Relaxed point defects in InGaN2 (Pmc21)

Each is one defect in a periodic cell, named by the atoms that it adds and removes. Nearby atoms may have rearranged, and its site needn't be the most stable one. Unless it was free, the lattice is the bulk crystal's, which may come from another functional.

W in place of one In atom (Ga16In15N32W, charge +2, atomic moments summing to 0.9 μB), loosely relaxed in HSE06:
64
Lattice="-6.6872 5.8551 5.4524 -6.6872 5.8551 -5.4524 -6.6872 -5.8551 5.4524" pbc="T T T"
In -6.683 4.842 -2.695
N -10.018 6.933 -2.183
N -8.355 3.776 -1.968
N -5.011 3.776 -1.969
W -13.37 0.992 0.032
In -10.011 0.995 -0.018
In -6.683 1.03 -0.003
In -3.354 0.995 -0.019
Ga -11.722 3.905 -0.043
Ga -8.367 3.874 -0.014
Ga -4.999 3.874 -0.014
In -10.031 6.872 0.003
Ga -11.64 9.725 -0.034
N -10.054 4.766 0.545
N -13.37 10.803 0.482
N -13.37 4.788 0.555
N -6.682 4.79 0.568
N -11.858 2.006 0.708
N -8.382 2.094 0.763
N -4.984 2.094 0.763
N -11.708 7.971 0.761
In -10.025 -1.009 2.721
In -6.682 -1.004 2.694
In -3.341 -1.009 2.721
Ga -8.358 1.987 2.715
Ga -5.007 1.987 2.715
In -16.701 4.837 2.713
In -13.37 4.85 2.733
In -10.038 4.838 2.715
In -6.683 4.814 2.727
Ga -15.029 7.848 2.712
Ga -11.711 7.848 2.712
Ga -15.035 1.972 2.753
Ga -11.705 1.971 2.753
N -13.37 1.063 3.277
N -10.035 1.078 3.27
N -6.682 1.079 3.265
N -16.701 6.926 3.28
N -13.37 6.934 3.278
N -10.039 6.926 3.279
N -8.349 -2.08 3.481
N -5.017 -2.08 3.482
N -15.038 3.753 3.481
N -11.702 3.753 3.481
N -8.36 3.776 3.489
N -5.005 3.777 3.488
Ga -8.33 -1.949 5.409
In -6.683 1.029 5.436
Ga -15.027 3.859 5.442
Ga -11.712 3.858 5.442
Ga -8.412 3.869 5.418
In -13.37 1.012 5.452
In -10.021 1.017 5.456
N -9.998 -1.089 5.997
N -16.698 4.785 6.004
N -13.37 4.789 5.983
N -10.042 4.785 6.004
N -8.194 -3.848 6.159
N -15.032 2.071 6.248
N -11.708 2.071 6.248
N -8.345 2.115 6.213
Ga -15.088 2.001 8.191
Ga -11.652 2.001 8.191
N -13.37 1.077 8.977

Mn in place of one In atom (Ga16In15MnN32, charge +4), loosely relaxed in r2SCAN:
64
Lattice="-6.6872 5.8551 5.4524 -6.6872 5.8551 -5.4524 -6.6872 -5.8551 5.4524" pbc="T T T"
In -10.027 4.847 -2.725
In -6.683 4.871 -2.691
N -10.018 6.941 -2.205
N -8.351 3.784 -1.97
N -5.015 3.784 -1.97
In -10.001 0.974 -0.026
In -6.684 1.035 -0.004
In -3.365 0.976 -0.026
Ga -11.75 3.904 -0.049
Ga -8.368 3.875 -0.015
Ga -4.999 3.875 -0.015
In -10.046 6.868 -0.006
Ga -11.611 9.743 -0.045
N -13.369 11.021 0.449
N -10.076 4.743 0.535
N -11.981 1.882 0.63
N -13.37 4.764 0.582
N -6.683 4.784 0.583
N -8.395 2.099 0.767
N -4.972 2.099 0.767
N -11.726 7.998 0.761
In -10.027 -1.006 2.728
In -6.683 -1.002 2.67
Ga -8.352 1.991 2.713
Ga -5.015 1.989 2.713
In -10.052 4.829 2.703
In -6.683 4.792 2.731
Ga -15.014 7.862 2.713
Ga -11.729 7.863 2.713
Ga -15.005 1.946 2.772
Ga -11.735 1.947 2.771
In -13.37 4.853 2.76
N -10.035 1.087 3.249
N -13.37 1.064 3.324
N -6.684 1.076 3.258
N -16.684 6.92 3.277
N -13.371 6.938 3.275
N -10.057 6.921 3.276
N -8.339 -2.083 3.492
N -5.028 -2.083 3.493
N -15.038 3.733 3.472
N -11.701 3.733 3.472
N -8.36 3.789 3.498
N -5.006 3.788 3.497
Mn -6.683 -4.834 5.447
Ga -8.303 -1.95 5.403
In -10.008 1.013 5.447
In -6.683 1.021 5.431
Ga -15.022 3.844 5.434
Ga -11.719 3.844 5.434
Ga -8.44 3.888 5.408
In -13.37 1.006 5.483
N -9.978 -1.113 5.987
N -16.689 4.78 6.013
N -13.37 4.782 5.963
N -10.05 4.781 6.012
N -8.074 -3.972 6.08
N -8.328 2.143 6.213
N -15.045 2.065 6.269
N -11.695 2.065 6.27
In -10.002 -1.027 8.156
Ga -15.165 2.038 8.188
Ga -11.578 2.036 8.19
N -13.368 1.108 9.176

Mn in place of one In atom (Ga16In15MnN32, charge +2, atomic moments summing to 2 μB), loosely relaxed in r2SCAN:
64
Lattice="-6.6872 5.8551 5.4524 -6.6872 5.8551 -5.4524 -6.6872 -5.8551 5.4524" pbc="T T T"
In -6.683 4.87 -2.73
N -10.012 6.941 -2.198
N -8.346 3.788 -1.966
N -5.021 3.787 -1.966
In -10.033 0.985 -0.023
In -6.683 1.028 -0.004
In -3.333 0.986 -0.022
Ga -11.752 3.873 -0.041
Ga -8.363 3.875 -0.011
Ga -5.004 3.876 -0.011
In -10.043 6.877 0
Ga -11.649 9.766 -0.037
N -10.073 4.747 0.539
N -13.369 10.932 0.461
N -13.37 4.782 0.569
N -6.683 4.78 0.596
N -11.926 1.928 0.657
N -8.393 2.092 0.762
N -4.974 2.092 0.762
N -11.724 8.001 0.762
In -10.022 -1.011 2.726
In -6.684 -1.004 2.685
In -3.344 -1.01 2.726
Ga -15.001 1.949 2.728
Ga -11.74 1.949 2.728
Ga -8.358 1.996 2.713
Ga -5.009 1.995 2.714
In -16.692 4.832 2.711
In -10.05 4.832 2.711
In -13.37 4.852 2.748
Ga -15.027 7.861 2.716
Ga -11.715 7.861 2.716
In -6.683 4.844 2.766
N -13.371 1.061 3.319
N -10.041 1.085 3.254
N -6.684 1.081 3.258
N -16.692 6.924 3.272
N -13.371 6.938 3.275
N -10.049 6.925 3.273
N -8.345 -2.079 3.489
N -5.022 -2.078 3.489
N -15.035 3.732 3.475
N -11.705 3.731 3.475
N -8.362 3.783 3.492
N -5.004 3.783 3.492
Mn -6.682 -4.839 5.449
Ga -8.301 -1.982 5.412
In -6.683 1.026 5.435
Ga -15.029 3.841 5.44
Ga -11.711 3.841 5.439
Ga -8.403 3.911 5.415
In -13.37 1.001 5.467
In -10.011 1.023 5.452
N -9.98 -1.108 5.99
N -16.689 4.778 6.005
N -13.37 4.777 5.97
N -10.051 4.778 6.004
N -8.126 -3.927 6.109
N -8.33 2.146 6.214
N -15.035 2.06 6.274
N -11.706 2.06 6.274
Ga -15.089 2.003 8.219
Ga -11.652 2.003 8.22
N -13.37 1.102 9.066

Mn in place of one In atom (Ga16In15MnN32, atomic moments summing to 3.8 μB), loosely relaxed in r2SCAN:
64
Lattice="-6.6872 5.8551 5.4524 -6.6872 5.8551 -5.4524 -6.6872 -5.8551 5.4524" pbc="T T T"
In -6.684 4.856 -2.782
N -10.011 6.934 -2.194
N -8.344 3.776 -1.961
N -5.023 3.776 -1.962
In -10.087 1.006 -0.006
In -6.683 1.022 -0.002
In -3.279 1.007 -0.005
Mn -13.37 1.062 0.011
Ga -11.735 3.867 -0.018
Ga -8.356 3.869 -0.013
Ga -5.012 3.869 -0.013
In -10.029 6.875 -0.005
Ga -11.712 9.749 -0.017
N -10.047 4.763 0.545
N -13.373 10.748 0.492
N -13.37 4.805 0.554
N -6.684 4.764 0.584
N -11.862 2.042 0.733
N -8.394 2.078 0.756
N -4.973 2.079 0.756
N -11.702 7.963 0.769
In -10.028 -1.022 2.721
In -6.683 -1.012 2.709
In -3.337 -1.02 2.72
Ga -15.005 1.973 2.718
Ga -11.738 1.974 2.716
Ga -8.365 1.991 2.708
Ga -5.002 1.99 2.708
In -16.711 4.838 2.722
In -13.371 4.85 2.73
In -10.029 4.839 2.723
Ga -15.042 7.85 2.72
Ga -11.698 7.848 2.72
In -6.683 4.869 2.774
N -13.37 1.061 3.315
N -10.044 1.078 3.256
N -6.684 1.081 3.258
N -16.714 6.931 3.276
N -13.37 6.936 3.279
N -10.023 6.932 3.277
N -8.352 -2.082 3.495
N -5.013 -2.081 3.493
N -15.039 3.756 3.488
N -11.703 3.757 3.487
N -8.36 3.762 3.492
N -5.007 3.761 3.492
Ga -8.319 -1.989 5.436
In -10.024 1.019 5.445
In -6.684 1.034 5.439
Ga -15.042 3.86 5.442
Ga -11.699 3.861 5.441
Ga -8.343 3.894 5.436
In -13.37 0.995 5.467
N -10.008 -1.093 5.997
N -16.714 4.778 5.999
N -13.371 4.781 5.99
N -10.029 4.778 5.999
N -8.191 -3.816 6.191
N -15.037 2.08 6.242
N -11.702 2.081 6.24
N -8.353 2.108 6.221
Ga -15.022 1.983 8.198
Ga -11.712 1.984 8.195
N -13.364 1.08 8.859

Mn in place of one In atom (Ga16In15MnN32, charge -1, atomic moments summing to 4.6 μB), loosely relaxed in r2SCAN:
64
Lattice="-6.6872 5.8551 5.4524 -6.6872 5.8551 -5.4524 -6.6872 -5.8551 5.4524" pbc="T T T"
In -6.681 4.864 -2.78
In -10.025 4.841 -2.729
N -10.02 6.934 -2.18
N -8.344 3.773 -1.962
N -5.021 3.772 -1.96
In -10.088 1.025 0.004
In -6.683 1.019 -0.003
In -3.279 1.024 0.004
Ga -11.715 3.842 -0.004
Ga -8.353 3.866 -0.011
Ga -5.013 3.866 -0.01
In -10.023 6.873 -0.004
Ga -11.716 9.739 -0.005
N -13.371 4.794 0.545
N -10.029 4.779 0.541
N -13.369 10.659 0.521
N -6.683 4.768 0.568
N -11.75 2.081 0.765
N -8.369 2.08 0.758
N -4.997 2.079 0.76
N -11.695 7.946 0.77
In -10.029 -1.015 2.724
In -6.686 -1.015 2.727
Ga -15.022 1.991 2.694
Ga -11.716 1.99 2.691
Ga -8.363 1.989 2.705
Ga -5.004 1.99 2.707
In -13.371 4.84 2.716
In -10.028 4.839 2.714
Ga -15.044 7.845 2.718
Ga -11.696 7.845 2.719
In -6.683 4.873 2.762
N -13.37 1.079 3.307
N -10.033 1.078 3.273
N -6.684 1.082 3.267
N -16.713 6.932 3.277
N -13.37 6.931 3.275
N -10.028 6.929 3.277
N -8.359 -2.085 3.497
N -5.01 -2.084 3.495
N -15.04 3.771 3.499
N -11.701 3.77 3.497
N -8.358 3.761 3.493
N -5.008 3.762 3.495
Mn -6.685 -4.843 5.425
In -10.031 1.018 5.449
In -6.682 1.025 5.444
Ga -15.046 3.869 5.446
Ga -11.694 3.869 5.444
Ga -8.334 3.885 5.445
Ga -8.341 -2.014 5.45
In -13.371 1.006 5.472
N -10.025 -1.076 5.996
N -16.715 4.781 6
N -13.37 4.781 6.002
N -10.025 4.78 5.999
N -8.305 -3.775 6.219
N -15.044 2.093 6.232
N -11.698 2.094 6.232
N -8.358 2.092 6.222
In -10.026 -1.014 8.17
Ga -15.023 1.977 8.19
Ga -11.719 1.978 8.19
N -13.371 1.085 8.758

Mn in place of one In atom (Ga16In15MnN32, charge +1, atomic moments summing to 2.9 μB), loosely relaxed in r2SCAN:
64
Lattice="-6.6872 5.8551 5.4524 -6.6872 5.8551 -5.4524 -6.6872 -5.8551 5.4524" pbc="T T T"
In -6.683 4.879 -2.774
N -10.009 6.935 -2.194
N -8.339 3.789 -1.973
N -5.027 3.788 -1.973
In -10.073 1.002 -0.006
In -6.683 1.024 -0.001
In -3.292 1.003 -0.006
Ga -11.747 3.867 -0.018
Ga -8.358 3.873 -0.019
Ga -5.009 3.873 -0.02
In -10.038 6.88 -0.001
Ga -11.676 9.762 -0.044
N -13.369 10.866 0.43
N -10.062 4.756 0.54
N -13.37 4.803 0.567
N -6.683 4.767 0.577
N -11.909 1.989 0.724
N -8.397 2.086 0.754
N -4.97 2.086 0.753
N -11.718 7.994 0.764
In -10.02 -1.02 2.727
In -6.683 -1.014 2.705
In -3.346 -1.02 2.727
Ga -15.002 1.97 2.729
Ga -11.74 1.97 2.729
Ga -8.366 1.988 2.706
Ga -5.001 1.987 2.705
In -16.699 4.836 2.716
In -10.041 4.837 2.717
In -6.683 4.836 2.749
In -13.371 4.853 2.745
Ga -15.033 7.859 2.718
Ga -11.708 7.858 2.718
N -13.371 1.066 3.32
N -10.045 1.08 3.258
N -6.683 1.079 3.254
N -16.701 6.928 3.279
N -13.371 6.94 3.278
N -10.04 6.928 3.279
N -8.346 -2.093 3.5
N -5.019 -2.093 3.5
N -15.038 3.749 3.493
N -11.704 3.749 3.492
N -8.364 3.766 3.482
N -5.002 3.765 3.481
Mn -6.684 -4.826 5.439
Ga -8.306 -1.987 5.434
In -6.684 1.035 5.433
Ga -15.035 3.853 5.449
Ga -11.706 3.854 5.448
Ga -8.377 3.909 5.409
In -13.37 0.994 5.467
In -10.015 1.027 5.451
N -9.992 -1.098 5.991
N -16.705 4.78 6.004
N -13.371 4.78 5.99
N -10.037 4.781 6.004
N -8.145 -3.864 6.178
N -8.336 2.14 6.217
N -15.035 2.069 6.264
N -11.706 2.069 6.263
Ga -15.052 1.976 8.216
Ga -11.688 1.976 8.215
N -13.369 1.037 8.948

Mn in place of one In atom (Ga16In15MnN32, charge +3, atomic moments summing to 1.2 μB), loosely relaxed in r2SCAN:
64
Lattice="-6.6872 5.8551 5.4524 -6.6872 5.8551 -5.4524 -6.6872 -5.8551 5.4524" pbc="T T T"
In -6.682 4.878 -2.736
N -10.01 6.942 -2.196
N -8.345 3.784 -1.963
N -5.023 3.783 -1.961
In -10.04 0.988 -0.019
In -6.683 1.027 0
In -3.327 0.989 -0.02
Ga -11.752 3.87 -0.036
Ga -8.365 3.872 -0.005
Ga -5.001 3.872 -0.005
In -10.042 6.871 -0.001
Ga -11.647 9.762 -0.032
N -10.076 4.747 0.538
N -13.373 10.918 0.468
N -13.371 4.784 0.563
N -6.682 4.778 0.598
N -11.923 1.931 0.659
N -8.393 2.091 0.76
N -4.973 2.09 0.761
N -11.723 7.997 0.764
In -10.025 -1.004 2.722
In -6.684 -0.999 2.685
In -3.342 -1.003 2.721
Ga -14.998 1.952 2.728
Ga -11.74 1.95 2.728
Ga -8.361 1.997 2.706
Ga -5.004 1.996 2.707
In -16.695 4.839 2.709
In -10.047 4.839 2.707
In -13.37 4.858 2.739
Ga -15.024 7.859 2.715
Ga -11.716 7.859 2.716
In -6.683 4.846 2.766
N -13.37 1.065 3.326
N -10.043 1.085 3.256
N -6.683 1.083 3.26
N -16.691 6.927 3.27
N -13.371 6.939 3.274
N -10.05 6.927 3.269
N -8.348 -2.079 3.492
N -5.019 -2.079 3.492
N -15.034 3.734 3.475
N -11.706 3.733 3.474
N -8.364 3.781 3.494
N -5.003 3.781 3.496
Mn -6.685 -4.845 5.441
Ga -8.303 -1.983 5.416
In -6.683 1.026 5.43
Ga -15.028 3.844 5.443
Ga -11.715 3.844 5.441
Ga -8.407 3.907 5.42
In -13.371 0.995 5.477
In -10.01 1.016 5.451
N -9.978 -1.107 5.992
N -16.688 4.773 6.004
N -13.37 4.774 5.974
N -10.053 4.774 6.003
N -8.129 -3.924 6.113
N -8.33 2.141 6.216
N -15.037 2.062 6.271
N -11.703 2.062 6.271
Ga -15.097 2.006 8.213
Ga -11.642 2.006 8.212
N -13.372 1.1 9.055

Mn in place of one In atom (Ga16In15MnN32, charge +2, atomic moments summing to 2 μB), relaxed in HSE06:
64
Lattice="-6.6872 5.8551 5.4524 -6.6872 5.8551 -5.4524 -6.6872 -5.8551 5.4524" pbc="T T T"
In -10.028 4.848 -2.727
In -6.683 4.875 -2.721
N -10.007 6.94 -2.19
N -8.345 3.788 -1.969
N -5.022 3.788 -1.969
In -10.04 0.984 -0.021
In -6.683 1.028 -0.002
In -3.326 0.984 -0.022
Ga -11.754 3.875 -0.044
Ga -8.365 3.873 -0.01
Ga -5.001 3.873 -0.011
In -10.04 6.872 0.005
Ga -11.642 9.762 -0.04
N -10.076 4.747 0.539
N -13.37 10.927 0.473
N -13.371 4.789 0.562
N -6.683 4.779 0.601
N -11.93 1.924 0.655
N -8.396 2.086 0.757
N -4.97 2.086 0.757
N -11.719 7.997 0.757
In -10.026 -1.006 2.725
In -6.683 -1.001 2.685
Ga -15 1.954 2.734
Ga -11.741 1.954 2.733
Ga -8.363 1.992 2.711
Ga -5.003 1.993 2.711
In -10.046 4.834 2.707
In -13.37 4.852 2.741
Ga -15.026 7.859 2.714
Ga -11.714 7.859 2.714
In -6.683 4.839 2.769
N -13.371 1.066 3.328
N -10.047 1.085 3.262
N -6.683 1.084 3.261
N -16.694 6.923 3.276
N -13.37 6.937 3.278
N -10.047 6.923 3.275
N -8.347 -2.072 3.484
N -5.02 -2.072 3.485
N -15.036 3.74 3.472
N -11.705 3.739 3.472
N -8.364 3.782 3.489
N -5.002 3.783 3.489
Mn -6.684 -4.849 5.445
Ga -8.299 -1.981 5.408
In -6.683 1.033 5.434
Ga -15.027 3.844 5.441
Ga -11.714 3.844 5.441
Ga -8.411 3.906 5.413
In -13.371 0.999 5.482
In -10.013 1.018 5.457
N -9.977 -1.108 5.99
N -16.689 4.779 6.006
N -13.37 4.781 5.976
N -10.051 4.779 6.006
N -8.124 -3.931 6.108
N -8.334 2.141 6.21
N -15.037 2.06 6.271
N -11.704 2.06 6.271
In -10.007 -1.021 8.159
Ga -15.094 2.008 8.218
Ga -11.647 2.008 8.218
N -13.371 1.093 9.059

Mn in place of one In atom (Ga16In15MnN32, charge +1, atomic moments summing to 2.9 μB), loosely relaxed in HSE06:
64
Lattice="-6.6872 5.8551 5.4524 -6.6872 5.8551 -5.4524 -6.6872 -5.8551 5.4524" pbc="T T T"
In -6.683 4.881 -2.768
N -10.008 6.934 -2.188
N -8.339 3.789 -1.979
N -5.027 3.789 -1.979
In -10.081 1.003 -0.004
In -6.683 1.024 -0.001
In -3.287 1.004 -0.004
Ga -11.746 3.872 -0.02
Ga -8.36 3.871 -0.021
Ga -5.006 3.871 -0.021
In -10.034 6.877 0.002
Ga -11.667 9.757 -0.045
N -13.37 10.84 0.437
N -10.061 4.76 0.541
N -13.371 4.808 0.563
N -6.683 4.766 0.576
N -11.907 1.998 0.728
N -8.399 2.081 0.748
N -4.968 2.081 0.749
N -11.712 7.988 0.759
In -10.021 -1.016 2.727
In -6.683 -1.011 2.706
In -3.345 -1.016 2.727
Ga -15.003 1.976 2.732
Ga -11.739 1.975 2.732
Ga -8.368 1.987 2.704
Ga -4.998 1.988 2.704
In -16.699 4.839 2.713
In -10.041 4.839 2.713
In -6.683 4.831 2.748
In -13.37 4.855 2.74
Ga -15.035 7.856 2.716
Ga -11.705 7.856 2.716
N -13.371 1.069 3.326
N -10.047 1.079 3.264
N -6.683 1.081 3.258
N -16.705 6.927 3.283
N -13.37 6.941 3.279
N -10.036 6.927 3.283
N -8.346 -2.089 3.496
N -5.02 -2.089 3.496
N -15.036 3.757 3.49
N -11.704 3.757 3.49
N -8.368 3.767 3.477
N -4.998 3.767 3.478
Mn -6.684 -4.84 5.447
Ga -8.307 -1.983 5.432
In -6.682 1.038 5.433
Ga -15.033 3.856 5.45
Ga -11.707 3.855 5.45
Ga -8.386 3.901 5.407
In -13.37 0.994 5.477
In -10.02 1.022 5.454
N -9.992 -1.095 5.993
N -16.703 4.784 6.007
N -13.37 4.784 5.994
N -10.037 4.785 6.006
N -8.148 -3.856 6.181
N -8.341 2.131 6.211
N -15.035 2.069 6.26
N -11.706 2.069 6.261
Ga -15.051 1.977 8.215
Ga -11.691 1.977 8.215
N -13.37 1.023 8.94

Mn in place of one In atom (Ga16In15MnN32, atomic moments summing to 3.8 μB), loosely relaxed in HSE06:
64
Lattice="-6.6872 5.8551 5.4524 -6.6872 5.8551 -5.4524 -6.6872 -5.8551 5.4524" pbc="T T T"
In -6.684 4.853 -2.778
In -10.024 4.838 -2.73
N -10.011 6.933 -2.187
N -8.345 3.776 -1.963
N -5.022 3.777 -1.963
In -10.089 1.008 -0.003
In -6.683 1.021 0
In -3.278 1.007 -0.003
Mn -13.37 1.06 0.016
Ga -11.731 3.87 -0.02
Ga -8.356 3.869 -0.012
Ga -5.01 3.868 -0.011
In -10.028 6.871 -0.003
Ga -11.713 9.743 -0.014
N -10.045 4.766 0.547
N -13.373 10.724 0.506
N -13.37 4.805 0.553
N -6.683 4.766 0.581
N -11.855 2.049 0.739
N -8.394 2.075 0.752
N -4.973 2.075 0.753
N -11.698 7.953 0.765
In -10.03 -1.018 2.722
In -6.683 -1.011 2.71
Ga -15.009 1.979 2.721
Ga -11.734 1.978 2.72
Ga -8.365 1.991 2.708
Ga -5.001 1.992 2.709
In -10.028 4.84 2.721
In -13.37 4.852 2.727
Ga -15.044 7.848 2.718
Ga -11.696 7.849 2.719
In -6.683 4.867 2.77
N -13.371 1.064 3.314
N -10.043 1.078 3.263
N -6.683 1.079 3.262
N -16.717 6.93 3.281
N -13.37 6.936 3.282
N -10.023 6.93 3.282
N -8.353 -2.082 3.489
N -5.013 -2.082 3.488
N -15.039 3.765 3.486
N -11.702 3.765 3.485
N -8.36 3.764 3.49
N -5.007 3.765 3.49
Ga -8.321 -1.987 5.433
In -10.026 1.016 5.448
In -6.683 1.034 5.439
Ga -15.044 3.865 5.442
Ga -11.697 3.864 5.441
Ga -8.342 3.886 5.438
In -13.37 0.996 5.472
N -10.007 -1.089 5.999
N -16.717 4.781 6.002
N -13.37 4.783 5.994
N -10.025 4.78 6.002
N -8.2 -3.808 6.196
N -15.04 2.081 6.232
N -11.7 2.081 6.231
N -8.356 2.097 6.217
In -10.027 -1.015 8.173
Ga -15.023 1.98 8.19
Ga -11.717 1.979 8.19
N -13.368 1.074 8.831

Mn in place of one In atom (Ga16In15MnN32, charge -1, atomic moments summing to 4.6 μB), relaxed in HSE06:
64
Lattice="-6.6872 5.8551 5.4524 -6.6872 5.8551 -5.4524 -6.6872 -5.8551 5.4524" pbc="T T T"
In -6.686 4.862 -2.773
In -10.024 4.839 -2.728
N -10.026 6.929 -2.178
N -8.346 3.775 -1.958
N -5.022 3.776 -1.961
In -10.075 1.018 0.002
In -6.683 1.012 -0.004
In -3.292 1.019 0.003
Ga -11.71 3.845 -0.002
Ga -8.35 3.869 -0.006
Ga -5.016 3.871 -0.008
In -10.023 6.874 -0.007
Ga -11.718 9.737 -0.005
N -13.37 10.648 0.531
N -13.37 4.795 0.552
N -10.025 4.785 0.552
N -6.683 4.779 0.574
N -11.731 2.084 0.765
N -8.364 2.079 0.758
N -5.003 2.08 0.756
N -11.695 7.94 0.767
In -10.03 -1.016 2.724
In -6.681 -1.019 2.726
Ga -15.028 1.985 2.691
Ga -11.714 1.985 2.692
Ga -8.358 1.991 2.709
Ga -5.008 1.99 2.707
In -13.37 4.843 2.722
In -10.026 4.842 2.726
Ga -15.046 7.848 2.719
Ga -11.696 7.847 2.718
In -6.683 4.869 2.765
N -13.371 1.075 3.303
N -10.028 1.074 3.274
N -6.683 1.073 3.273
N -16.716 6.931 3.277
N -13.371 6.932 3.277
N -10.025 6.933 3.277
N -8.358 -2.081 3.493
N -5.007 -2.082 3.495
N -15.041 3.769 3.49
N -11.7 3.77 3.492
N -8.358 3.765 3.494
N -5.009 3.764 3.492
Mn -6.684 -4.841 5.433
Ga -8.342 -2.009 5.449
In -10.03 1.02 5.445
In -6.684 1.023 5.448
Ga -15.046 3.871 5.439
Ga -11.694 3.871 5.441
Ga -8.336 3.882 5.449
In -13.37 1.011 5.461
N -10.027 -1.07 6.002
N -16.715 4.779 6.005
N -13.37 4.781 6.007
N -10.026 4.781 6.006
N -8.322 -3.77 6.216
N -15.043 2.092 6.22
N -11.697 2.092 6.221
N -8.359 2.085 6.22
In -10.028 -1.014 8.175
Ga -15.02 1.981 8.181
Ga -11.719 1.981 8.181
N -13.37 1.083 8.741
